Relaxed structures from a DFT study of Ti vacancy in Al2Ti (Cmmm)

They can include metastable forms and reference structures, such as a clean host or a free molecule. Learned potentials proposed many of the starting structures, and made any amorphous part.

A periodic cell (Al64Ti31), relaxed in r2SCAN:
95
Lattice="-7.8275 0 7.9828 -7.8275 0 -7.9828 7.8275 -12.0748 0" pbc="T T T"
Al -3.907 -6.011 -7.937
Al -1.957 -9.981 -5.992
Al -3.887 -8.078 -5.993
Al -3.948 -3.981 -5.995
Al -5.884 -2.1 -5.992
Al -7.835 -0.011 -5.991
Ti -3.915 -10.182 -4.003
Ti 0.002 -10.182 -4.003
Ti -5.886 -7.924 -3.981
Ti -1.957 -7.931 -4.008
Al -3.887 -5.957 -4.023
Ti -5.921 -4.136 -3.982
Ti -7.84 -1.909 -3.965
Ti -3.934 -1.906 -4.015
Al -9.784 0.001 -3.994
Al -5.886 -0.002 -3.996
Al -1.957 -5.982 -2.067
Al -3.919 -12.069 -1.99
Al 0.005 -12.069 -1.99
Al -5.867 -9.997 -2.001
Al -1.957 -9.991 -2.001
Al 1.954 -9.997 -2.001
Al -7.821 -8.113 -1.979
Al -3.909 -8.104 -2.017
Al -0.005 -8.105 -2.017
Al -5.871 -6.025 -1.995
Al -7.834 -3.965 -1.972
Al -3.902 -3.97 -2.033
Al -0.012 -3.97 -2.033
Al -9.784 -2.071 -2.005
Al -5.87 -2.092 -1.996
Al -1.957 -2.102 -2.029
Al -3.923 -0.009 -2.009
Al -9.784 -5.994 -1.943
Ti -7.824 -10.192 0.001
Ti -3.918 -10.178 -0.002
Ti 0.005 -10.178 -0.002
Ti 3.91 -10.192 0.001
Ti -9.784 -7.97 0.006
Ti -5.836 -7.94 -0.017
Ti -1.957 -7.942 -0.012
Ti 1.923 -7.94 -0.017
Al -7.834 -6.012 0.045
Al -3.897 -6.046 -0.021
Al -0.017 -6.046 -0.021
Ti -1.957 -4.16 -0.001
Ti -5.81 -4.135 -0.014
Ti 1.896 -4.135 -0.014
Ti -11.733 -1.886 0.013
Ti -7.835 -1.886 0.013
Ti -3.904 -1.912 -0.026
Ti -0.009 -1.912 -0.026
Al -13.706 -0.006 -0.001
Al -9.784 0.001 0.013
Al -5.862 -0.006 -0.001
Al -1.957 -0.012 -0.015
Al -9.783 -3.944 0.099
Al -3.93 -12.07 1.998
Al 0.016 -12.07 1.998
Al -5.879 -9.981 1.996
Al -1.957 -9.996 2
Al 1.965 -9.981 1.996
Al -7.854 -8.078 1.99
Al -3.906 -8.12 1.999
Al -0.007 -8.12 1.999
Al -1.957 -6.061 1.99
Ti -9.784 -5.976 1.994
Al -5.862 -6.036 1.992
Al 1.949 -6.036 1.992
Al -7.793 -3.981 1.989
Al -3.901 -3.969 1.991
Al -0.012 -3.969 1.991
Al -9.784 -2.078 2.04
Al -5.856 -2.1 1.99
Al -1.957 -2.09 1.993
Al -3.905 -0.011 1.992
Ti -3.915 -10.189 3.993
Ti 0.002 -10.189 3.993
Ti -5.854 -7.924 4.002
Ti -1.957 -7.936 4.008
Al -7.853 -5.958 3.961
Al -3.902 -6.045 3.999
Al -0.011 -6.045 3.999
Ti -1.957 -4.166 3.967
Ti -5.82 -4.136 4.001
Ti -7.807 -1.905 3.968
Ti -3.901 -1.909 4.018
Al -9.784 -0.031 3.986
Al -5.854 -0.002 3.987
Al -1.957 -9.998 5.985
Al -3.92 -8.113 6.004
Al -5.87 -6.025 5.988
Al -3.907 -3.965 6.011
Al -5.87 -2.093 5.987
Al -7.818 -0.009 5.974

A periodic cell (Al64Ti31), relaxed in r2SCAN:
95
Lattice="-7.8275 0 7.9828 -7.8275 0 -7.9828 7.8275 -12.0748 0" pbc="T T T"
Al -3.909 -5.993 -7.938
Al -1.957 -9.988 -5.989
Al -3.893 -8.078 -5.989
Al -5.873 -6.025 -5.989
Al -3.959 -3.95 -5.989
Al -5.875 -2.083 -5.989
Al -7.841 -0.011 -5.989
Al -1.957 -3.834 -4.196
Al 1.942 -12.071 -3.998
Ti -3.915 -10.184 -4.002
Ti 0.001 -10.184 -4.002
Ti -1.957 -7.966 -4.01
Ti -5.906 -7.939 -3.979
Al -3.909 -5.993 -4.04
Ti -5.944 -4.13 -3.972
Ti -7.842 -1.911 -3.953
Ti -3.962 -1.894 -3.977
Al -9.785 -0.004 -3.991
Al -1.957 -5.98 -2.073
Al -3.921 -12.066 -1.987
Al 0.006 -12.066 -1.987
Al 3.907 -12.066 -2.009
Al -5.871 -9.996 -1.998
Al -1.957 -10.005 -1.992
Al 1.957 -9.996 -1.998
Al -7.827 -8.111 -1.974
Al -3.915 -8.112 -2.022
Al 0 -8.112 -2.022
Al -5.871 -6.03 -1.998
Al -7.84 -3.968 -1.96
Al -3.902 -3.968 -2.036
Al -0.013 -3.968 -2.036
Al -9.785 -2.07 -1.973
Al -5.871 -2.08 -1.998
Al -1.957 -2.07 -2.023
Al -9.785 -5.981 -1.923
Al -5.885 -12.071 0.002
Al 1.971 -12.071 0.002
Ti -7.827 -10.184 0.006
Ti -3.91 -10.183 0.004
Ti -0.004 -10.183 0.004
Ti 3.913 -10.184 0.007
Ti -9.785 -7.966 0.014
Ti -5.836 -7.939 -0.017
Ti -1.957 -7.934 -0.024
Ti 1.921 -7.939 -0.017
Al -7.833 -5.993 0.045
Al -3.898 -6.046 -0.017
Al -0.016 -6.046 -0.017
Ti -1.957 -4.163 0.015
Ti -5.798 -4.13 -0.024
Ti 1.883 -4.13 -0.024
Ti -11.789 -1.894 -0.019
Ti -7.78 -1.894 -0.019
Ti -3.9 -1.911 -0.043
Ti -0.014 -1.911 -0.043
Al -9.785 -0.048 0.029
Al -1.957 -0.004 -0.005
Al -9.784 -3.835 0.2
Al -5.868 -9.991 1.993
Al -1.957 -9.994 1.993
Al 1.954 -9.991 1.993
Al -7.849 -8.078 1.993
Al -3.902 -8.118 1.993
Al -0.012 -8.118 1.993
Al -1.957 -6.06 1.993
Ti -9.784 -5.957 1.994
Al -5.869 -6.025 1.994
Al -3.9 -3.963 1.993
Al -0.014 -3.963 1.993
Al -7.783 -3.95 1.994
Al -5.866 -2.083 1.994
Al -1.957 -2.088 1.993
Al -11.732 -0.037 1.994
Al -7.837 -0.037 1.993
Al -3.9 -0.011 1.994
Al -7.833 -5.993 3.942
Al 1.971 -12.071 3.985
Ti -3.91 -10.183 3.983
Ti -0.004 -10.183 3.983
Ti -5.836 -7.939 4.004
Ti -1.957 -7.934 4.011
Al -3.898 -6.046 4.004
Al -0.016 -6.046 4.004
Ti -1.957 -4.163 3.972
Ti -5.797 -4.13 4.011
Ti -7.78 -1.894 4.006
Ti -3.9 -1.911 4.03
Al -9.785 -0.048 3.958
Al 0.006 -12.066 5.974
Al -1.957 -10.005 5.979
Al -3.915 -8.111 6.009
Al -5.871 -6.03 5.985
Al -3.901 -3.968 6.023
Al -5.871 -2.08 5.985

A periodic cell (Al64Ti31), relaxed in r2SCAN:
95
Lattice="-7.8275 0 7.9828 -7.8275 0 -7.9828 7.8275 -12.0748 0" pbc="T T T"
Al -3.86 -5.995 -7.898
Al -1.951 -9.995 -5.989
Al -3.852 -8.048 -5.989
Al -3.88 -3.986 -5.989
Al -5.866 -2.103 -5.989
Al -7.828 -0.021 -5.989
Al -3.86 -5.995 -4.08
Ti -3.91 -10.182 -4.012
Ti 0.009 -10.194 -3.993
Ti -1.937 -7.96 -4.007
Ti -5.883 -7.929 -3.99
Ti -5.908 -4.137 -4.003
Al -1.899 -3.945 -4.048
Ti -7.837 -1.908 -3.971
Ti -3.893 -1.887 -4.002
Al -9.788 -0.005 -3.999
Al -5.873 -0.008 -3.995
Al 0.006 -6.046 -3.926
Al -3.921 -12.072 -1.998
Al 0.009 -12.069 -1.995
Al 3.907 -12.072 -1.998
Al -5.863 -9.999 -2.01
Al -1.955 -9.992 -2.001
Al 1.964 -9.999 -1.986
Al -7.823 -8.115 -2
Al -3.907 -8.108 -2.025
Al 0.004 -8.115 -1.996
Al -9.8 -6.015 -1.979
Al -5.853 -6.022 -2.016
Al -1.973 -6.015 -2.017
Al -7.832 -3.965 -2.006
Al -3.911 -3.967 -2.022
Al -0.004 -3.965 -1.99
Al -9.789 -2.069 -2.023
Al -5.872 -2.093 -2.004
Al -1.961 -2.069 -1.973
Al -7.822 -6.046 -0.07
Al -1.955 -12.063 -0.002
Ti -7.818 -10.194 -0.003
Ti -3.925 -10.176 -0.004
Ti 0.006 -10.182 0.004
Ti 3.918 -10.182 0.015
Ti -9.764 -7.96 0.011
Ti -5.833 -7.958 -0.041
Ti -1.97 -7.935 -0.002
Ti 1.944 -7.929 -0.006
Al -3.932 -6.039 0.002
Al -0.011 -6.046 -0.004
Ti -1.974 -4.169 0.034
Ti -5.88 -4.138 0.003
Ti 1.919 -4.137 0.007
Ti -11.721 -1.887 0.006
Ti -7.841 -1.883 -0.009
Ti -3.914 -1.92 -0.029
Ti -0.01 -1.908 -0.025
Al -13.701 -0.008 -0.001
Al -5.863 -0.006 0.004
Al -1.96 -0.005 0.003
Al -9.726 -3.945 0.052
Al -3.917 -12.068 1.993
Al -5.875 -9.995 1.993
Al -1.959 -9.989 1.993
Al 1.969 -9.972 1.993
Al -7.836 -8.123 1.993
Al -3.924 -8.11 1.993
Al -0.007 -8.117 1.993
Al -1.967 -6.061 1.993
Al -5.974 -6.036 1.993
Al 1.95 -6.033 1.993
Ti -9.582 -5.904 1.994
Al -3.954 -3.98 1.993
Al -0.008 -3.966 1.993
Al -5.911 -2.117 1.993
Al -1.968 -2.095 1.993
Al -9.758 -2.034 1.993
Al -7.807 0.001 1.993
Al -3.926 -0.025 1.993
Al -1.955 -12.063 3.989
Ti -3.924 -10.176 3.991
Ti 0.006 -10.182 3.983
Ti -5.833 -7.959 4.028
Ti -1.969 -7.935 3.988
Al -3.932 -6.039 3.985
Al -0.011 -6.046 3.99
Ti -1.974 -4.169 3.953
Ti -5.88 -4.138 3.983
Ti -7.84 -1.883 3.995
Ti -3.914 -1.92 4.015
Al -5.864 -0.006 3.983
Al 0.009 -12.069 5.982
Al -1.955 -9.992 5.987
Al -3.907 -8.108 6.012
Al -5.853 -6.023 6.003
Al -3.911 -3.967 6.009
Al -5.872 -2.093 5.99
